Relaxed structures: amorphous Nb94Si6 oxide

A learned potential made each cell by melting and quenching, and DFT then relaxed it at 0 K.

A cell of the glass, with its volume free (Nb26O69Si2), relaxed in r2SCAN+rVV10:
97
Lattice="11.5136 0 0 0 11.5136 0 0 0 11.5136" pbc="T T T"
O 7.817 8.017 0.243
O 3.647 4.788 0.289
O 9.302 4.738 0.355
O 6.954 5.527 0.456
O 10.501 7.32 0.633
O 1.927 2.8 0.775
O 7.951 2.383 0.866
O 4.123 1.431 1.021
Nb 8.814 6.441 0.95
O 0.821 9.54 1.308
O 3.419 7.047 1.351
Nb 4.787 11.301 1.57
O 6.672 0.177 1.74
O 5.646 8.868 1.67
Si 7.346 1.607 2.142
O 3.458 9.947 2.221
Nb 1.436 2.311 2.425
O 1.815 0.436 2.569
Nb 4.22 8.057 2.671
O 11.1 1.833 2.809
O 6.142 2.528 2.775
O 8.813 6.298 2.759
O 5.316 6.609 3.238
Nb 1.682 10.2 3.215
O 8.459 1.497 3.336
O 0.959 3.943 3.33
O 2.115 8.106 3.438
O 4.686 0.398 3.525
O 2.937 2.582 3.766
O 11.28 10.213 3.77
Nb 4.848 2.134 4.105
Nb 9.947 2.274 4.218
O 9.542 4.04 4.294
O 11.296 6.256 4.316
O 2.703 5.559 4.363
O 5.063 4.06 4.549
O 4.565 8.691 4.554
Nb 9.47 6.053 4.661
O 9.3 8.011 4.741
O 2.465 10.346 4.83
Nb 5.669 5.725 4.863
Nb 1.553 7.036 4.921
Nb 1.827 3.987 5.019
O 7.477 5.716 5.019
Nb 10.324 9.483 5.189
O 0.242 2.768 5.497
O 8.78 10.569 5.563
O 5.732 1.781 5.715
O 0.282 8.376 5.842
O 9.763 1.373 5.918
O 2.726 7.693 6.144
Nb 3.92 9.354 6.184
O 2.984 3.032 6.316
O 5.082 10.847 6.311
O 1.212 5.312 6.356
O 4.975 6.101 6.544
O 9.663 5.952 6.594
Si 5.613 0.715 6.94
O 10.845 10.294 6.99
Nb 11.036 2.291 7.34
Nb 8.898 11.392 7.285
O 7.131 0.579 7.529
O 4.9 8.476 7.534
O 2.455 9.928 7.455
O 1.3 0.974 7.601
O 9.853 3.62 7.6
Nb 0.801 9.258 7.837
O 4.41 1.23 7.905
Nb 2.673 2.095 7.919
O 7.257 5.981 7.86
O 0.983 3.389 8.143
O 0.786 7.379 8.163
Nb 9.028 5.429 8.332
Nb 5.615 6.843 8.276
O 8.626 9.809 8.255
O 10.045 0.964 8.358
Nb 0.897 5.481 8.359
O 10.828 5.304 9.244
O 9.122 7.103 9.348
O 8.103 4.122 9.516
O 4.657 5.901 9.5
O 6.614 7.947 9.545
O 2.239 5.421 9.568
O 0.677 9.578 9.641
O 3.076 2.616 9.746
Nb 8.543 8.856 9.908
O 7.2 10.149 10.523
O 4.305 8.088 10.673
O 9.997 9.505 10.82
O 5.691 3.163 11.003
Nb 3.271 6.522 10.961
O 1.585 7.409 11
Nb 5.966 8.927 11.232
Nb 7.554 3.935 11.282
Nb 3.873 3.009 11.354
Nb 0.185 8.638 11.42
O 4.87 10.555 11.381

A cell of the glass, with its volume free (Nb28O72Si), relaxed in r2SCAN+rVV10:
101
Lattice="11.7417 0 0 0 11.7417 0 0 0 11.7417" pbc="T T T"
O 3.205 9.596 0.08
O 5.74 1.7 0.174
O 8.165 3.283 0.195
O 6.318 5.511 0.287
O 7.952 7.718 0.37
Nb 6.404 3.462 0.502
O 1.37 4.986 0.576
O 10.662 4.414 0.717
O 3.94 4.47 0.719
Nb 10.006 2.818 1.067
O 4.968 7.364 1.065
Nb 1.17 0.665 1.369
Nb 2.694 8.151 1.418
O 2.32 2.296 1.477
O 1.012 8.819 1.476
Nb 6.699 7.008 1.744
O 11.527 1.89 1.773
Nb 2.309 4.069 1.928
O 11.601 11.065 1.856
O 8.343 5.764 2.123
O 9.387 9.461 2.31
O 6.389 3.412 2.41
O 2.219 6.522 2.444
O 2.308 11.687 2.704
O 9.089 3.08 2.751
O 6.883 8.576 2.771
Nb 11.266 9.482 2.804
O 11.28 7.5 2.913
O 3.355 9.087 2.941
O 0.953 4.353 3.201
Nb 7.83 4.422 3.239
O 6.14 5.817 3.273
O 3.657 4.148 3.361
Nb 0.649 6.225 3.675
Nb 8.24 9.386 3.855
Nb 3.027 10.585 4.103
O 0.775 9.742 4.312
O 4.754 11.132 4.332
O 7.525 11.086 4.281
Nb 4.65 5.154 4.512
O 4.34 7.043 4.592
O 8.745 7.65 4.588
O 10.129 9.897 4.555
O 10.874 5.572 4.699
O 8.305 4.873 4.983
O 1.524 7.087 5.051
O 5.807 4.061 5.451
O 6.731 9.182 5.645
O 2.405 11.704 5.634
Nb 9.456 6.27 5.69
Nb 6.215 11.413 5.739
O 3.172 9.275 5.763
O 6.167 1.502 5.882
Nb 11.364 9.39 6.049
O 3.411 5.243 6.082
Nb 3.195 7.405 6.07
O 10.817 7.685 6.359
O 7.876 6.855 6.944
O 4.736 11 6.985
Nb 6.545 8.085 7.116
O 1.053 9.851 7.107
O 7.563 11.275 7.149
Nb 5.915 3.028 7.165
O 9.854 5.064 7.243
O 10.046 10.19 7.244
O 4.818 7.416 7.25
Nb 2.827 10.834 7.256
O 2.257 6.76 7.62
O 4.301 3.622 7.743
O 7.179 4.142 7.898
O 1.68 3.398 8.035
Nb 2.848 5.043 8.148
Nb 8.631 10.372 8.411
O 2.284 0.314 8.62
O 5.962 1.651 8.572
O 7.058 9.15 8.554
Nb 8.969 4.457 8.703
O 9.017 2.53 8.886
O 3.085 9.642 8.91
O 11.366 1.26 8.977
Nb 1.355 2.093 9.314
O 1.409 5.412 9.532
O 4.052 5.621 9.483
O 9.039 0.024 9.556
Si 9.9 1.421 9.678
O 8.374 6.068 9.718
O 9.346 8.932 9.694
O 10.463 4.459 9.817
O 3.18 2.273 10.102
Nb 4.977 1.885 10.154
O 5.554 3.702 10.448
Nb 3.011 10.737 10.404
O 4.579 11.639 10.365
O 0.71 3.077 10.681
Nb 9.153 7.422 10.719
Nb 0.193 5.125 10.862
O 10.882 6.808 11.094
O 1.594 0.183 11.323
O 10.053 1.656 11.264
Nb 4.43 5.855 11.373
O 2.935 6.939 11.571

A cell of the glass, with its volume free (Nb26O69Si2), relaxed in r2SCAN+rVV10:
97
Lattice="10.9166 0 0 0 10.9166 0 0 0 10.9166" pbc="T T T"
O 10.029 2.713 0.349
Nb 4.965 8.45 0.425
O 9.174 9.39 0.487
O 2.183 8.669 0.663
Nb 10.86 4.323 0.762
O 9.128 5.535 0.771
O 1.628 3.399 1.038
O 4.29 10.298 1.041
O 1.971 0.634 1.144
O 6.358 5.239 1.154
O 3.502 5.366 1.466
O 8.253 7.503 1.829
O 3.936 1.84 2.083
O 4.873 7.629 2.066
O 10.751 7.183 2.233
Nb 1.133 8.396 2.23
O 6.501 9.988 2.196
Nb 8.245 9.521 2.289
Nb 2.092 2.228 2.443
O 6.574 1.642 2.46
O 10.455 4.58 2.618
Nb 4.965 5.614 2.586
O 9.09 0.226 2.726
Nb 5.062 0.435 2.657
Nb 8.847 5.637 2.721
O 0.289 1.751 2.927
O 0.43 9.999 2.936
O 8.028 3.961 3.334
Si 10.538 0.393 3.468
O 5.316 3.988 3.513
O 6.914 6.268 3.452
O 2.327 7.843 3.501
O 2.304 3.774 3.67
O 4.165 10.057 3.812
Nb 6.732 2.737 3.984
O 8.359 8.878 4.033
O 2.427 1.222 4.194
O 4.224 6.373 4.189
O 5.128 1.291 4.484
O 9.228 6.377 4.517
Nb 3.842 8.258 4.622
Nb 7.293 7.424 4.868
O 5.817 8.477 4.85
O 7.93 1.454 5.002
O 10.38 0.367 5.101
O 0.982 6.028 5.226
Nb 2.057 4.493 5.357
O 0.144 8.62 5.437
Nb 3.458 0.593 5.531
O 2.507 9.647 5.466
O 6.395 3.296 5.894
Nb 10.427 6.956 6.03
O 6.512 6.142 6.109
Nb 8.913 0.72 6.348
O 3.629 4.862 6.281
O 3.831 7.69 6.449
O 1.274 3.338 6.491
Nb 5.491 4.709 6.595
O 8.463 7.8 6.567
O 3.668 2.118 6.747
Nb 1.04 9.676 6.849
O 1.756 0.576 6.853
O 4.617 10.419 6.916
O 7.724 10.293 6.993
O 10.445 5.588 7.384
O 8.953 2.157 7.521
Si 7.694 8.788 7.64
O 0.214 7.869 7.731
O 10.28 10.454 7.686
Nb 4.318 8.926 7.848
O 6.173 8.351 7.926
Nb 2.237 2.253 8.093
O 2.334 9.178 8.075
O 5.725 4.754 8.382
O 0.375 2.144 8.779
O 2.276 6.288 8.772
Nb 0.438 6.268 8.963
O 8.522 8.757 9.032
O 2.608 3.772 9.065
Nb 9.616 2.721 9.336
O 2.853 0.951 9.395
O 10.345 4.538 9.613
O 7.521 6.229 9.716
O 4.158 9.409 9.735
Nb 9.854 10.149 9.666
O 9.044 0.822 9.837
O 7.711 3.371 9.916
O 0.701 10.243 10.099
Nb 6.459 4.663 10.243
O 10.319 7.379 10.169
O 4.388 6.791 10.339
Nb 3.19 5.286 10.388
O 4.641 4.046 10.502
Nb 2.575 10.515 10.709
Nb 8.521 7.363 10.805
O 1.245 5.63 10.879
O 6.708 8.42 10.895

A cell of the glass, with its volume free (Nb26O69Si2), relaxed in r2SCAN+rVV10:
97
Lattice="11.2904 0 0 0 11.2904 0 0 0 11.2904" pbc="T T T"
O 0.739 9.971 0.014
O 9.424 6.832 0.114
Si 11.017 6.996 0.181
O 3.909 5.257 0.416
O 0.549 5.632 0.444
O 10.515 1.973 0.586
O 8.804 4.342 0.729
O 8.027 0.563 0.856
O 6.472 6.109 0.891
Nb 8.729 2.505 1.034
O 6.642 2.752 1.011
Nb 2.18 4.916 1.081
O 4.79 8.059 1.082
O 3.99 10.626 1.342
Nb 8.176 6.076 1.381
O 0.175 7.901 1.448
O 1.062 0.411 1.753
O 3.839 1.783 1.922
Nb 4.622 6.403 1.894
Nb 0.469 9.68 2.012
O 10.022 10.355 2.162
Nb 5.381 2.779 2.299
O 2.772 6.375 2.301
O 8.447 7.821 2.407
O 2.117 3.668 2.462
O 4.96 4.483 2.709
Nb 2.866 0.307 2.753
O 8.777 2.684 2.914
O 2.041 9.815 3.046
O 8.129 5.222 3.103
O 7.429 10.488 3.09
O 11.092 4.374 3.157
Nb 8.889 9.278 3.412
O 5.446 6.798 3.657
O 6.121 1.894 3.805
O 10.921 8.876 3.901
O 1.989 1.507 4.04
Nb 9.447 4.267 4.044
O 4.164 11.124 4.042
Nb 1.142 3.195 4.06
Nb 7.265 0.502 4.45
O 10.108 6.193 4.589
O 9.201 0.004 4.816
O 10.682 2.576 4.79
O 8.479 8.696 5.145
Nb 11.11 7.535 5.255
O 1.833 4.194 5.41
Nb 5.387 6.535 5.507
O 1.545 6.948 5.462
O 4.403 8.338 5.522
O 6.062 4.718 5.593
O 6.301 10.776 5.556
O 8.006 1.98 5.652
Nb 4.323 10.125 5.682
O 8.796 4.455 5.831
Nb 9.987 1.211 6.104
O 2.475 10.406 6.066
O 0.368 0.487 6.547
Nb 6.879 3.295 6.538
O 3.847 5.861 6.473
O 6.687 7.332 6.522
O 10.399 8.288 6.833
Nb 2.04 5.584 6.896
O 5.535 2.138 7.072
O 11.262 5.584 7.081
Nb 8.431 8.18 7.115
O 10.219 2.884 7.237
Si 1.733 11.228 7.247
O 4.692 10.628 7.445
Nb 9.639 4.87 7.668
O 9.168 0.799 7.766
O 2.652 1.118 7.884
O 7.713 3.802 8.043
O 8.766 6.497 8.011
O 2.101 4.136 8.136
O 2.103 7.185 8.135
O 8.089 9.402 8.314
O 1.343 10.14 8.415
Nb 4.904 0.873 8.574
Nb 9.825 2.146 9.047
O 6.637 0.628 9.163
O 0.36 1.774 9.349
O 10.022 4.091 9.341
Nb 1.695 8.522 9.329
O 4.172 2.48 9.449
Nb 2.327 2.637 9.386
O 4.317 11.031 9.967
O 0.216 7.642 10.068
O 9.887 0.031 10.151
O 8.336 2.086 10.231
O 3.219 8.646 10.325
Nb 7.967 11.276 10.429
O 2.157 1.049 10.701
O 2.013 3.66 10.872
O 6.587 9.94 10.968
Nb 0.451 0.576 11.129
Nb 4.711 9.695 11.279

A cell of the glass, with its volume free (Nb28O72Si), relaxed in r2SCAN+rVV10:
101
Lattice="11.7522 0 0 0 11.7522 0 0 0 11.7522" pbc="T T T"
O 4.984 0.189 0.115
Nb 0.572 11.182 0.068
O 2.341 0.046 0.165
O 10.521 9.868 0.167
Nb 5.515 10.166 0.256
O 8.212 5.718 0.38
O 8.671 1.601 0.456
Nb 3.438 1.606 0.569
Nb 7.789 7.522 0.585
Nb 6.802 1.235 0.941
O 5.907 7.354 1.026
O 1.201 9.286 1.019
O 11.518 6.985 1.128
O 3.094 7.165 1.161
O 2.378 2.879 1.316
O 0.499 4.651 1.328
Nb 4.593 5.95 1.377
O 6.919 11.191 1.359
O 5.139 2.322 1.463
Nb 10.799 8.578 1.559
O 4.315 9.608 1.608
O 8.919 8.143 1.928
O 11.734 11.588 2.039
Nb 2.673 8.805 2.114
O 5.9 4.879 2.369
O 3.22 0.706 2.515
O 7.285 2.112 2.707
Nb 1.689 4.223 2.685
O 3.315 5.079 2.723
Nb 5.889 3.196 3.223
O 11.366 9.025 3.233
O 2.048 10.104 3.414
O 2.796 7.759 3.749
Nb 0.377 10.899 3.683
O 1.772 2.764 3.855
O 0.687 5.198 4.142
Nb 2.913 1.236 4.178
O 4.488 2.433 4.179
O 5.283 6.967 4.303
O 1.209 0.433 4.754
O 6.543 4.076 4.849
O 8.102 6.583 4.953
O 10.658 10.791 4.988
O 3.958 11.559 5.156
Nb 6.43 5.861 5.329
Nb 3.639 7.299 5.395
Nb 0.58 5.315 5.978
O 10.419 5.516 5.983
O 2.296 6.117 6.011
O 8.37 10.894 6.394
O 3.649 8.727 6.478
O 2.951 1.823 6.578
O 0.841 3.552 6.561
O 4.866 6.091 6.594
O 9.46 8.4 6.588
Nb 9.081 6.615 6.702
Nb 10.343 10.187 6.677
Nb 4.244 0.311 6.881
O 5.917 1.104 6.97
O 0.253 9.421 7.048
O 7.23 5.987 7.162
Si 1.874 2.659 7.472
O 5.451 10.486 7.483
O 0.349 6.733 7.567
Nb 7.186 11.424 7.637
O 10.616 11.688 7.798
O 3.231 11.149 8.223
O 1.083 1.624 8.432
O 2.642 3.745 8.363
O 5.403 8.083 8.379
O 9.364 6.196 8.538
Nb 5.574 6.191 8.573
Nb 0.476 8.202 8.642
Nb 4.023 9.385 8.556
O 7.929 1.027 8.65
O 2.336 8.585 8.84
O 5.279 4.241 8.91
O 10.355 9.125 9.004
O 7.736 10.092 8.985
Nb 11.406 0.77 9.315
O 10.268 2.23 9.441
O 3.909 6.223 9.481
Nb 3.658 4.298 9.858
O 6.945 6.286 9.869
O 8.255 3.745 10.006
O 0.497 10.752 9.973
Nb 8.731 5.486 10.222
Nb 9.092 9.724 10.225
Nb 8.551 1.79 10.32
O 0.379 7.358 10.327
O 9.474 11.603 10.295
O 4.635 9.712 10.38
O 3.635 2.505 10.687
O 1.858 4.939 10.691
O 10.593 5.029 10.706
O 6.669 1.679 10.828
O 9.058 7.742 10.874
O 11.681 1.07 11.302
Nb 0.379 5.718 11.42
O 7.249 9.313 11.492
O 4.476 4.898 11.708

A cell of the glass, with its volume free (Nb26O69Si2), relaxed in r2SCAN+rVV10:
97
Lattice="11.4713 0 0 0 11.4713 0 0 0 11.4713" pbc="T T T"
O 10.803 2.915 0.199
O 8.302 2.06 0.311
O 11.13 0.361 0.391
O 8.251 6.533 0.652
O 0.006 8.995 0.748
O 6.946 4.246 0.796
O 2.396 7.148 0.792
O 3.128 1.129 1.073
O 6.854 9.129 1.132
Nb 5.105 0.794 1.164
Si 10.913 1.708 1.247
O 4.086 4.663 1.155
O 5.15 7.109 1.317
Nb 0.595 7.297 1.31
O 4.476 10.389 1.347
O 8.928 10.453 1.269
O 10.644 6.209 1.944
Nb 7.872 2.847 1.989
O 5.889 2.359 2.096
Nb 3.581 6.315 2.11
Nb 5.088 8.84 2.19
O 0.63 1.691 2.349
O 8.984 4.255 2.286
Nb 8.804 6.25 2.313
O 9.698 1.696 2.403
O 6.718 0.071 2.575
O 1.711 5.544 2.602
Nb 2.517 1.151 2.801
Nb 7.989 9.789 2.792
O 8.802 8.081 2.938
O 3.612 8.021 3.074
O 0.692 8.127 3.072
O 2.665 2.982 3.238
O 2.18 10.73 3.218
O 4.339 0.784 3.295
O 10.894 10.928 3.528
O 6.257 9.066 3.586
O 7.667 2.406 3.912
O 3.901 5.47 3.931
O 7.567 5.695 3.928
Nb 0.762 9.778 3.928
Nb 6.125 1.312 4.084
Nb 10.719 1.493 4.175
Nb 2.311 4.581 4.165
O 8.506 10.282 4.552
O 10.88 3.305 4.667
O 1.156 1.175 4.873
O 5.055 2.575 5.1
O 0.978 5.378 5.324
O 6.566 0.195 5.443
O 9.647 0.907 5.465
O 9.76 5.92 5.543
Nb 7.879 5.401 5.729
O 2.623 3.359 5.775
O 0.798 9.54 5.769
Nb 10.971 4.611 6.21
Nb 8.239 10.937 6.339
O 6.676 4.076 6.523
Nb 1.641 1.857 6.643
O 7.234 6.88 6.63
Nb 4.579 3.111 6.826
O 9.033 3.982 6.825
O 7.202 9.524 7.121
O 9.903 10.19 7.141
O 0.294 2.935 7.161
O 1.082 0.146 7.498
O 7.975 0.972 7.465
O 4.149 4.875 7.452
O 3.307 1.85 7.581
Nb 0.212 9.995 7.609
Nb 7.713 2.831 7.858
O 0.148 5.398 7.876
O 5.801 2.304 7.965
Nb 6.615 7.999 8.138
O 1.167 8.334 8.096
O 4.872 7.293 8.257
Si 4.115 5.889 8.715
O 10.237 7.38 8.728
O 9.556 2.398 8.903
Nb 0.74 6.763 8.992
O 2.581 6.214 9.148
O 7.607 6.826 9.244
O 7.424 3.532 9.576
O 11.401 10.12 9.559
O 6.608 9.185 9.669
O 4.924 5.185 9.932
Nb 9.241 6.889 10.187
O 8.893 11.062 10.246
O 9.602 5.014 10.306
Nb 9.244 3.182 10.481
O 0.095 6.763 10.818
O 9.145 8.662 10.897
Nb 7.468 10.134 11.05
Nb 10.456 10.247 11.141
O 4.954 2.258 11.178
O 6.265 0.066 11.311
Nb 5.335 4.03 11.407
